Relaxed structures: amorphous Sb31Ge7Se62

A learned potential made each cell by melting and quenching, and DFT then relaxed it at 0 K.

A cell of the glass, with its volume free (Ge7Sb30Se60), relaxed in r2SCAN+rVV10:
97
Lattice="14.238 0 0 0 14.238 0 0 0 14.238" pbc="T T T"
Sb 11.057 1.434 0.007
Se 4.198 5.628 0.294
Ge 11.39 8.36 0.525
Se 13.097 9.887 0.624
Ge 2.105 6.589 0.74
Se 2.648 8.896 0.903
Sb 13.646 4.198 0.952
Se 9.625 9.695 1.559
Sb 7.088 3.339 1.82
Sb 3.258 3.561 1.821
Se 11.945 6.447 1.931
Sb 4.682 12.437 2.026
Se 7.312 12.641 2.005
Se 7.963 5.844 2.131
Se 11.251 13.091 2.221
Se 11.678 2.339 2.333
Sb 4.843 8.279 2.255
Se 1.496 5.422 2.736
Se 1.404 12.719 2.956
Sb 11.62 10.748 3.257
Se 4.757 0.314 3.538
Se 8.531 1.928 3.455
Sb 10.104 5.357 3.543
Se 0.687 9.188 3.65
Se 4.568 10.473 3.749
Se 1.363 2.288 3.788
Sb 12.613 0.243 3.91
Sb 8.23 9.213 3.866
Ge 2.46 0.304 4.146
Se 3.901 7.106 4.423
Se 9.497 11.129 4.941
Sb 13.626 7.425 4.954
Se 9.804 7.484 5.035
Se 5.463 3.687 5.099
Sb 1.162 11.266 5.148
Se 12.713 4.135 5.281
Sb 6.104 6.245 5.409
Ge 7.546 2.61 5.488
Se 12.918 12.06 5.548
Se 10.763 0.643 5.872
Ge 11.103 2.895 6.506
Se 2.423 13.984 6.469
Se 9.01 4.132 6.628
Sb 5.235 11.727 6.622
Se 1.141 6.675 6.69
Se 7.306 0.658 6.808
Sb 11.957 8.975 6.789
Se 7.101 9.892 6.912
Sb 0.187 1.089 7.099
Se 3.549 9.843 7.385
Se 4.993 6.121 7.74
Se 1.621 3.154 7.845
Sb 13.628 5.074 7.807
Se 11.625 6.788 8.188
Sb 5.276 1.303 8.273
Se 13.85 10.084 8.356
Se 12.127 2.971 8.63
Sb 5.584 8.512 8.666
Se 5.248 13.028 8.92
Sb 12.212 12.829 9.21
Se 8.144 7.488 9.292
Se 0.166 14.209 9.435
Se 9.778 10.703 9.561
Sb 2.024 8.967 9.705
Se 0.182 5.557 10.237
Se 10.633 0.319 10.382
Sb 7.373 5.171 10.419
Se 6.324 10.569 10.425
Se 6.645 1.77 10.518
Sb 1.327 3.215 10.532
Sb 12.548 9.077 10.458
Se 2.335 11.459 10.491
Sb 8.637 12.879 10.642
Se 3.719 4.189 10.871
Se 9.798 4.375 10.853
Se 4.171 7.757 10.899
Se 3.037 0.535 11.332
Sb 8.471 9.153 11.394
Se 12.52 11.534 11.589
Ge 4.668 2.206 11.797
Se 0.504 8.622 11.871
Sb 4.583 10.281 12.391
Se 10.887 7.578 12.601
Sb 0.697 11.409 12.668
Se 7.193 6.069 12.823
Se 5.471 12.859 12.85
Se 12.232 3.419 12.995
Se 9.345 12.007 13.035
Se 14.157 14 13.021
Sb 9.638 5.076 13.346
Se 0.311 6.054 13.531
Sb 2.292 0.355 13.857
Se 8.557 2.484 13.985
Ge 7.202 11.832 14.046
Se 5.024 1.944 14.096
Se 1.62 2.902 14.058
Se 6.585 9.511 14.056

A cell of the glass, with its volume free (Ge7Sb32Se64), relaxed in r2SCAN+rVV10:
103
Lattice="14.7167 0 0 0 14.7167 0 0 0 14.7167" pbc="T T T"
Se 2.636 3.95 0.073
Se 9.366 12.629 0.083
Sb 8.437 1.687 0.161
Se 10.028 3.822 0.209
Se 7.251 7.544 0.221
Se 3.07 8.175 0.344
Sb 8.318 10.085 0.286
Se 14.182 6.42 0.561
Sb 1.219 12.422 0.623
Sb 12.082 10.963 0.769
Sb 14.613 0.96 0.918
Se 6.19 14.049 1.146
Sb 1.906 6.099 1.402
Sb 7.447 4.835 1.474
Sb 12.352 3.696 1.647
Se 10.643 8.939 1.607
Se 14.45 10.16 1.572
Sb 8.361 13.284 2.43
Se 4.95 5.024 2.617
Se 3.917 11.991 2.6
Se 7.924 2.436 2.799
Sb 13.167 7.493 2.767
Se 3.664 1.494 2.941
Se 7.645 10.871 2.87
Se 11.661 12.51 2.86
Se 11.783 1.516 3.016
Se 0.3 3.481 3.086
Ge 4.833 14.161 3.091
Se 0.537 14.355 3.052
Se 11.518 5.496 3.321
Se 8.327 6.24 3.67
Ge 6.056 6.408 4.211
Sb 3.057 8.655 4.2
Se 5.634 8.715 4.196
Sb 5.725 2.336 4.31
Sb 13.74 11.736 4.284
Sb 10.144 10.304 4.489
Se 2.618 11.247 4.46
Sb 13.946 1.465 4.595
Se 0.142 7.096 4.773
Sb 1.582 4.919 4.851
Se 6.148 14.513 5.007
Sb 9.93 3.484 5.223
Se 12.598 9.683 5.446
Se 9.498 12.371 6.009
Se 12.755 13.684 5.979
Se 8.907 8.621 6.139
Se 1.972 14.558 6.054
Se 5.644 5.358 6.326
Se 5.779 11.385 6.402
Se 8.325 1.968 6.633
Se 11.979 2.581 6.678
Se 2.747 8.283 6.849
Sb 12.898 5.004 7.025
Se 9.713 5.437 7.042
Se 0.68 4.011 7.068
Ge 0.075 13.687 7.182
Sb 8.137 10.692 7.442
Se 0.616 11.406 7.595
Ge 4.556 6.928 7.691
Sb 4.37 10.444 8.3
Sb 2.335 1.095 8.386
Sb 13.007 10.637 8.545
Sb 9.312 3.407 8.625
Se 13.929 8.222 8.804
Se 14.511 0.6 8.91
Se 5.839 0.843 8.871
Se 5.981 8.414 8.86
Se 3.443 5.402 9.096
Se 7.044 4.324 9.439
Se 12.68 4.842 9.608
Sb 10.094 0.164 9.799
Se 2.673 13.578 9.773
Sb 11.738 7.244 9.852
Se 6.173 11.854 10.015
Se 9.901 12.286 10.055
Ge 4.948 13.884 10.256
Sb 6.296 2.385 11.029
Se 13.751 11.364 10.977
Ge 3.313 6.515 11.199
Se 3.108 8.86 11.175
Se 2.713 2.255 11.37
Se 11.936 0.229 11.584
Se 8.576 1.225 11.686
Se 1.08 5.886 11.794
Se 8.793 5.974 11.752
Sb 11.625 12.356 12.035
Sb 0.918 0.421 12.154
Se 12.546 7.327 12.297
Sb 6.802 7.597 12.334
Sb 7.106 12.509 12.51
Se 5.018 5.653 12.593
Se 9.479 9.63 12.573
Se 5.154 14.289 12.585
Ge 1.469 3.773 12.75
Se 14.141 2.565 12.783
Sb 1.411 9.031 13.225
Se 2.35 11.45 13.21
Sb 10.238 7.295 13.487
Se 5.964 10.764 13.972
Se 6.446 3.008 14.128
Se 13.699 13.568 14.301
Se 2.221 0.341 14.516

A cell of the glass, with its volume free (Ge7Sb30Se60), relaxed in r2SCAN+rVV10:
97
Lattice="14.36 0 0 0 14.36 0 0 0 14.36" pbc="T T T"
Ge 9.177 0.927 0.548
Se 9.878 3.202 0.704
Sb 7.181 9.706 0.687
Se 10.87 9.661 0.651
Se 6.113 12.151 0.772
Se 8.52 6.637 1.02
Sb 3.332 9.731 1.19
Se 7.043 1.122 1.529
Se 0.167 3.81 1.52
Sb 3.842 4.732 1.468
Sb 13.932 8.742 1.619
Se 0.31 11.238 1.736
Se 10.595 13.822 1.79
Sb 12.588 2.063 2.205
Se 1.986 7.771 2.215
Se 3.875 2.25 2.387
Sb 7.969 3.355 2.586
Se 5.542 6.182 2.96
Sb 10.07 7.286 3.028
Ge 5.26 12.085 2.983
Sb 8.854 12.004 3.116
Se 3.128 13.096 3.054
Se 0.08 0.35 3.162
Se 4.829 9.761 3.425
Sb 13.058 12.529 3.382
Se 12.108 4.871 3.454
Se 13.108 8.696 4.146
Se 8.356 9.12 4.06
Se 9.53 2.089 4.299
Sb 14.118 6.298 4.463
Se 6.856 12.98 4.482
Sb 2.212 10.967 4.562
Ge 3.953 2.65 4.681
Se 8.822 5.933 4.903
Ge 5.217 5.354 5.129
Se 6.182 3.17 5.387
Se 2.911 4.688 5.375
Se 10.245 12.107 5.361
Sb 10.591 4.121 5.469
Se 14.175 11.856 5.675
Se 3.175 0.814 5.889
Ge 9.41 9.982 6.023
Se 2.354 8.204 6.235
Se 3.597 11.961 6.492
Se 11.813 0.908 6.556
Sb 14.298 0.11 6.856
Se 13.504 6.059 6.912
Se 6.017 6.727 6.86
Se 11.011 8.907 7.391
Se 7.432 10.015 7.35
Sb 4.049 9.72 7.742
Sb 0.303 8.362 7.861
Sb 3.277 2.083 8.17
Sb 7.585 12.51 8.17
Sb 11.839 2.908 8.344
Se 0.679 2.575 8.392
Se 9.214 3.207 8.457
Sb 4.266 5.837 8.645
Se 13.874 13.171 9.081
Se 2.001 10.473 9.265
Se 3.017 14.219 9.449
Se 6.93 0.942 9.484
Sb 9.208 5.582 9.628
Sb 9.647 9.542 9.586
Se 9.753 12.135 9.564
Se 1.093 6.663 9.671
Se 5.749 11.666 9.851
Se 5.014 7.894 10.013
Se 11.788 5.771 10.061
Se 5.599 4.215 10.243
Ge 5.189 13.937 10.379
Sb 0 0.975 10.54
Se 11.775 1.492 10.507
Sb 2.498 8.165 11.234
Se 11.696 9.636 11.283
Sb 0.635 11.228 11.684
Se 0.068 4.07 11.866
Sb 7.177 1.8 12.007
Se 8.818 4.952 12.079
Sb 11.77 4.29 12.267
Sb 5.596 5.88 12.314
Se 7.94 10.221 12.6
Se 5.28 0.11 12.652
Se 9.151 0.188 12.664
Se 2.987 6.051 12.707
Se 2.856 12.119 12.698
Se 13.634 13.22 12.845
Se 0.553 8.989 12.988
Sb 10.38 11.213 12.958
Se 2.326 1.602 13.31
Sb 10.107 7.515 13.432
Ge 0.312 2.744 13.788
Se 12.709 1.355 13.978
Se 12.27 6.241 13.984
Se 5.659 3.954 14.135
Se 5.097 8.421 14.119
Sb 1.491 13.678 14.311

A cell of the glass, with its volume free (Ge7Sb32Se64), relaxed in r2SCAN+rVV10:
103
Lattice="14.5129 0 0 0 14.5129 0 0 0 14.5129" pbc="T T T"
Sb 7.446 2.142 0.107
Sb 6.977 6.076 0.089
Se 9.548 4.197 0.302
Se 0.835 6.913 0.289
Se 2.153 13.553 0.45
Se 2.526 3.86 0.751
Se 11.214 13.019 0.77
Se 7.182 12.803 0.949
Se 10.428 7.884 0.982
Ge 1.211 11.483 1.098
Ge 2.927 6.197 1.187
Se 2.98 9.953 1.477
Se 14.115 0.919 1.779
Sb 12.083 2.69 1.794
Se 6.824 8.503 1.842
Sb 12.087 9.817 1.844
Se 6.268 3.585 2.074
Se 13.484 4.854 2.091
Sb 4.004 2.265 2.224
Ge 12.822 13.6 2.44
Se 8.942 1.31 2.56
Sb 9.263 13.188 2.618
Sb 5.626 11.529 2.682
Se 14.368 11.835 3.04
Sb 8.877 8.173 3.284
Se 3.769 13.379 3.315
Se 3.084 6.624 3.537
Se 13.457 8.175 3.468
Se 9.42 5.703 3.727
Se 10.311 10.322 3.748
Sb 2.101 9.045 3.846
Se 11.541 2.82 4.307
Sb 0.922 2.89 4.328
Se 11.59 13.63 4.424
Sb 7.117 1.671 4.549
Sb 12.586 5.259 4.526
Se 3.499 3.232 4.632
Se 7.077 12.475 4.739
Se 4.255 9.943 5.231
Se 7.408 8.36 5.528
Sb 13.087 9.509 5.735
Se 6.768 4.075 5.768
Sb 4 12.549 5.769
Se 0.685 0.819 5.962
Se 0.203 4.73 5.969
Se 8.957 0.683 6.071
Sb 8.733 5.681 6.416
Se 11.379 7.66 6.489
Sb 12.687 0.928 6.586
Se 1.453 12.216 6.553
Se 0.696 8.347 6.713
Sb 7.229 10.712 6.681
Se 5.326 0.82 7.029
Se 10.42 3.689 7.12
Se 9.725 11.165 7.122
Se 3.974 6.39 7.294
Se 12.578 13.047 7.691
Sb 2.275 10.197 7.955
Sb 7.589 1.495 8.136
Se 2.573 3.072 8.141
Sb 5.687 7.996 8.401
Sb 10.111 8.92 8.351
Sb 5.126 4.373 8.605
Se 13.136 2.186 9.097
Se 4.579 12.169 9.076
Se 8.365 13.727 9.114
Sb 3.513 0.745 9.176
Ge 11.543 3.948 9.159
Se 7.279 6.133 9.169
Se 12.341 9.9 9.243
Sb 0.009 13.398 9.305
Se 12.534 6.071 9.365
Sb 1.753 5.172 9.529
Se 0.781 11.001 9.993
Se 5.5 1.75 10.513
Se 4.408 8.481 10.67
Se 9.728 3.663 10.783
Sb 10.922 11.435 10.815
Se 3.973 5.254 10.874
Ge 5.055 10.756 10.865
Sb 10.958 0.703 11.024
Se 0.338 7.862 11.123
Se 7.439 10.858 11.265
Sb 7.119 13.524 11.376
Se 0.524 3.962 11.509
Ge 13.634 5.842 11.482
Se 12.852 13.222 11.526
Se 2.135 0.911 11.723
Sb 1.984 12.906 12.449
Se 7.945 7.466 12.621
Se 11.103 9.595 12.582
Sb 4.223 2.685 12.655
Se 6.652 4.032 12.767
Se 9.23 14.156 12.791
Ge 10.875 3.878 12.891
Se 4.238 11.667 12.912
Se 12.213 1.917 12.977
Sb 1.763 8.688 13.189
Se 12.122 5.859 13.264
Se 14.44 10.519 13.845
Sb 8.812 9.496 13.979
Se 5.136 0.74 14.148
Se 4.537 7.13 14.223

A cell of the glass, with its volume free (Ge7Sb30Se60), relaxed in r2SCAN+rVV10:
97
Lattice="14.2967 0 0 0 14.2967 0 0 0 14.2967" pbc="T T T"
Sb 7.76 1.293 0.04
Sb 1.541 9.497 0.624
Se 5.613 -0.001 0.728
Sb 8.54 7.359 0.786
Sb 12.93 7.558 1.007
Sb 11.132 2.569 1.143
Sb 5.481 9.865 1.167
Sb 9.277 11.011 1.21
Sb 12.793 13.654 1.723
Se 2.925 2.404 1.813
Se 9.414 0.603 1.933
Sb 4.703 4.362 1.925
Se 0.791 6.315 2.033
Se 6.234 7.529 2.061
Se 13.55 9.886 2.053
Se 7.085 3.355 2.224
Se 1.091 13.366 2.192
Se 9.998 8.802 2.42
Se 10.853 5.034 2.531
Se 7.09 11.496 2.497
Se 12.953 1.742 2.769
Se 3.645 10.16 3.149
Sb 3.481 7.727 4.03
Se 6.605 0.346 4.176
Sb 13.813 6.602 4.26
Ge 0.674 13.626 4.503
Sb 4.08 0.898 4.708
Ge 10.01 4.657 4.667
Sb 7.129 2.913 4.965
Se 4.507 3.509 5.008
Se 12.757 12.913 4.977
Se 9.845 2.281 5.082
Se 0.302 4.298 5.114
Se 7.868 5.463 5.249
Sb 13.908 10.443 5.202
Sb 7.899 9.987 5.352
Se 9.287 12.163 5.369
Se 11.582 9.305 5.468
Se 2.333 12.219 5.523
Se 1.385 7.967 5.619
Se 1.132 1.277 5.831
Se 5.127 7.763 6.043
Se 5.8 11.321 6.255
Se 11.239 5.721 6.412
Sb 7.319 13.434 6.665
Ge 13.059 4.264 6.934
Se 4.56 0.518 7.3
Sb 3.422 5.437 7.321
Se 12.425 2.137 7.599
Se 7.104 2.374 7.578
Sb 2.147 13.879 7.561
Se 8.678 8.969 7.697
Sb 9.677 2.982 7.807
Sb 3.767 9.415 7.859
Se 14.244 10.467 7.894
Sb 11.213 9.409 8.041
Sb 13.221 12.832 8.245
Se 2.41 3.177 8.471
Se 5.644 5.359 8.65
Se 10.835 11.951 8.724
Se 13.673 5.694 8.757
Se 2.405 7.363 8.996
Se 7.211 12.527 9.419
Se 9.258 5.717 9.502
Ge 0.785 4.114 9.848
Se 5.676 9.043 9.752
Se 9.911 1.296 9.879
Se 2.611 11.028 9.968
Sb 4.504 6.72 10.637
Ge 8.031 0.03 10.651
Se 14.147 13.153 10.757
Se 13.772 2.4 10.856
Sb 8.925 7.922 10.943
Sb 4.493 13.738 10.861
Sb 7.718 4.363 11.143
Se 6.169 1.415 11.207
Ge 4.261 10.255 11.442
Sb 11.482 4.927 11.684
Sb 14.122 10.621 11.746
Se 1.74 5.118 11.752
Sb 11.591 13.383 11.83
Se 6.971 6.633 12.28
Se 11.031 7.435 12.377
Se 2.764 0.766 12.501
Se 5.316 11.993 12.627
Se 8.778 13.521 12.814
Se 3.727 8.542 12.916
Se 9.471 3.921 13.023
Se 11.802 11.08 12.961
Sb 0.618 3.118 13.089
Se 0.102 8.056 13.208
Se 5.075 3.815 13.613
Se 1.331 11.712 13.553
Se 12.766 0.643 13.69
Se 8.041 9.542 13.662
Se 12.911 4.66 13.911
Ge 4.149 1.675 14.184

A cell of the glass, with its volume free (Ge7Sb32Se64), relaxed in r2SCAN+rVV10:
103
Lattice="14.5816 0 0 0 14.5816 0 0 0 14.5816" pbc="T T T"
Sb 10.746 7.107 0.192
Sb 0.949 10.515 0.235
Se 3.212 14.512 0.413
Se 10.761 4.568 0.572
Se 0.393 7.886 0.863
Se 8.353 7.617 1.18
Se 11.254 13.455 1.317
Ge 4.495 10.794 1.531
Sb 5.413 1.186 1.618
Sb 8.066 4.3 1.57
Se 6.398 12.239 1.627
Se 8.485 1.653 1.741
Se 5.202 3.733 1.903
Se 0.845 4.481 1.98
Se 4.925 8.475 1.979
Sb 11.008 10.869 2.052
Se 12.396 2.053 2.34
Ge 2.696 13.84 2.615
Se 11.377 7.852 2.675
Ge 13.684 8.524 2.731
Se 0.379 14.316 2.861
Sb 12.36 4.55 3.099
Se 13.424 10.866 3.072
Se 2.87 11.48 3.143
Sb 2.113 6.367 3.239
Sb 10.28 1.685 3.745
Se 4.165 0.542 3.955
Sb 1.261 2.979 4.197
Sb 6.233 12.276 4.236
Se 10.017 4.181 4.299
Ge 5.668 8.396 4.251
Se 6.798 6.317 4.437
Se 7.427 9.918 4.485
Se 0.141 7.524 4.588
Se 8.594 13.274 4.665
Ge 0.141 13.961 5.218
Se 2.771 4.825 5.281
Se 13.698 3.857 5.399
Se 6.941 2.917 5.457
Se 3.684 8.815 5.562
Se 12.474 14.488 5.778
Se 11.387 6.595 6.004
Se 10.702 10.36 5.951
Se 0.805 11.838 6.086
Se 1.532 0.823 6.489
Sb 5.922 5.024 6.575
Sb 3.072 13.082 6.582
Sb 9.409 8.077 6.89
Sb 8.695 11.707 6.873
Sb 8.26 1.235 7.023
Se 4.467 10.495 6.992
Sb 12.896 8.304 7.225
Se 6.265 14.001 7.275
Sb 13.382 1.727 7.532
Se 10.939 2.836 7.621
Se 14.579 6.323 7.906
Se 3.894 2.436 8.098
Se 7.912 5.659 8.193
Sb 12.406 12.49 8.26
Se 9.92 13.268 8.576
Se 4.114 7.18 8.83
Se 1.198 9.679 8.944
Se 10.887 8.214 9.052
Se 3.143 13.185 9.179
Sb 5.052 0.462 9.275
Se 7.135 9.497 9.283
Se 7.795 2.089 9.43
Sb 12.159 5.284 9.45
Sb 3.82 9.661 9.471
Se 13.367 14.516 9.516
Sb 10.404 1.97 10.061
Sb 6.47 6.892 10.075
Se 13.949 3.41 10.227
Sb 2.869 3.762 10.218
Sb 0.85 7.28 10.164
Se 12.464 11.142 10.624
Se 5.419 4.177 10.799
Se 10.428 4.294 11.234
Sb 8.768 10.039 11.249
Sb 0.322 11.849 11.157
Se 13.079 7.041 11.302
Se 2.649 1.588 11.622
Se 7.653 13.165 11.561
Se 8.99 7.456 11.985
Se 11.093 13.513 12.031
Sb 5.254 13.915 12.085
Se 0.78 9.61 12.39
Sb 13.671 4.303 12.685
Se 1.627 5.14 12.817
Se 10.417 0.986 13.11
Se 6.326 1.348 13.242
Se 7.103 10.324 13.244
Se 5.151 7.203 13.268
Sb 5.199 4.58 13.428
Se 7.766 4.34 13.539
Se 14.516 13.109 13.549
Ge 7.357 8.008 13.64
Ge 12.21 12.602 13.928
Sb 8.358 14.301 13.947
Se 14.269 2.061 13.98
Sb 2.14 2.786 13.989
Se 3.486 10.61 14.007
Se 11.779 10.275 14.17
